Relaxed structures: Fm-3m KF(100) on F-43m BN(110)

2 cells of KF(100) on 3 of BN(110), with [011] along [001]; the film is strained by +2.6% and −3.2% in the plane and +0.3% along its normal. The learned potential PET-MAD placed the film on the substrate, for up to three pairs of terminations. DFT then relaxed up to 6 Å on each side of the interface, with the rest of the substrate held and the rest of the film rigid, and the same atoms of each slab alone.

The interface (33 B, 14 F, 14 K and 33 N atoms), relaxed in r2SCAN+rVV10:
94
Lattice="0 3.6106 0 -7.6592 0 0 0 0 44.8" pbc="T T F"
N -6.383 2.765 6.77
N -3.83 2.765 6.77
N -1.277 2.765 6.77
B -5.107 3.421 6.989
B -2.554 3.421 6.989
B -0.001 3.421 6.989
N -5.106 0.923 8.01
N -2.553 0.923 8.01
N 0 0.923 8.01
B -6.383 1.801 7.992
B -3.83 1.801 7.992
B -1.277 1.801 7.992
N -6.383 2.706 9.317
N -3.83 2.706 9.317
N -1.277 2.706 9.317
B -5.106 3.607 9.334
B -2.553 3.607 9.334
B 0 3.607 9.334
N -5.106 0.903 10.586
N -2.553 0.903 10.586
N 0 0.903 10.586
B -6.383 1.805 10.586
B -3.83 1.805 10.586
B -1.276 1.805 10.586
B -5.106 0 11.862
B -2.553 0 11.862
B 0 0 11.862
N -6.383 2.708 11.862
N -3.83 2.708 11.862
N -1.276 2.708 11.862
N -5.106 0.903 13.139
N -2.553 0.903 13.139
N 0 0.903 13.139
B -6.383 1.805 13.139
B -3.83 1.805 13.139
B -1.276 1.805 13.139
B -5.106 0 14.415
B -2.553 0 14.415
B 0 0 14.415
N -6.383 2.708 14.415
N -3.83 2.708 14.415
N -1.276 2.708 14.415
N -5.106 0.903 15.692
N -2.553 0.903 15.692
N 0 0.903 15.692
B -6.383 1.805 15.692
B -3.83 1.805 15.692
B -1.276 1.805 15.692
B -7.651 3.596 16.939
B -2.559 3.596 16.94
B -5.106 0.005 16.986
N -6.379 2.705 16.965
N -3.832 2.705 16.965
N -1.275 2.701 16.958
N -5.106 0.92 18.296
N -2.55 0.914 18.255
N -0.001 0.913 18.254
B -6.368 1.803 18.292
B -3.843 1.803 18.292
B -1.275 1.781 18.26
B -7.658 3.414 19.253
B -2.554 3.413 19.253
N -6.412 2.749 19.509
N -3.8 2.749 19.51
N -1.276 2.747 19.515
B -5.106 3.534 19.554
F -5.105 0.585 20.917
K -7.221 1.903 21.907
K -2.988 1.902 21.906
F -1.275 0.126 22.436
K -5.105 0.163 24.83
F -6.946 1.967 24.793
F -3.263 1.967 24.792
K -1.275 0.161 24.859
F -5.105 0.164 27.462
F -1.275 0.164 27.462
K -7.019 1.969 27.462
K -3.19 1.969 27.462
K -5.105 0.164 30.108
K -1.275 0.164 30.108
F -7.019 1.969 30.108
F -3.19 1.969 30.108
F -5.105 0.164 32.755
F -1.275 0.164 32.755
K -7.019 1.969 32.755
K -3.19 1.969 32.755
K -5.095 0.172 35.402
K -1.266 0.172 35.402
F -7.016 1.975 35.414
F -3.187 1.975 35.414
F -5.104 0.163 38.027
F -1.275 0.163 38.027
K -7.019 1.969 38.051
K -3.189 1.969 38.051

The strained slab of Fm-3m KF(100) alone (14 F and 14 K atoms), relaxed in r2SCAN+rVV10:
28
Lattice="0 3.6106 0 -7.6592 0 0 0 0 30.24" pbc="T T F"
F -5.093 0.171 7.196
F -1.263 0.171 7.196
K -7.007 1.977 7.177
K -3.178 1.977 7.177
K -5.093 0.171 9.829
K -1.263 0.171 9.829
F -7.008 1.977 9.82
F -3.178 1.977 9.82
F -5.092 0.171 12.474
F -1.263 0.171 12.474
K -7.007 1.976 12.474
K -3.178 1.976 12.474
K -5.092 0.171 15.12
K -1.263 0.171 15.12
F -7.007 1.976 15.12
F -3.178 1.976 15.12
F -5.092 0.171 17.766
F -1.263 0.171 17.766
K -7.007 1.976 17.766
K -3.178 1.976 17.766
K -5.083 0.179 20.414
K -1.253 0.179 20.414
F -7.004 1.982 20.426
F -3.175 1.982 20.426
F -5.092 0.17 23.039
F -1.262 0.17 23.039
K -7.006 1.976 23.063
K -3.177 1.976 23.063
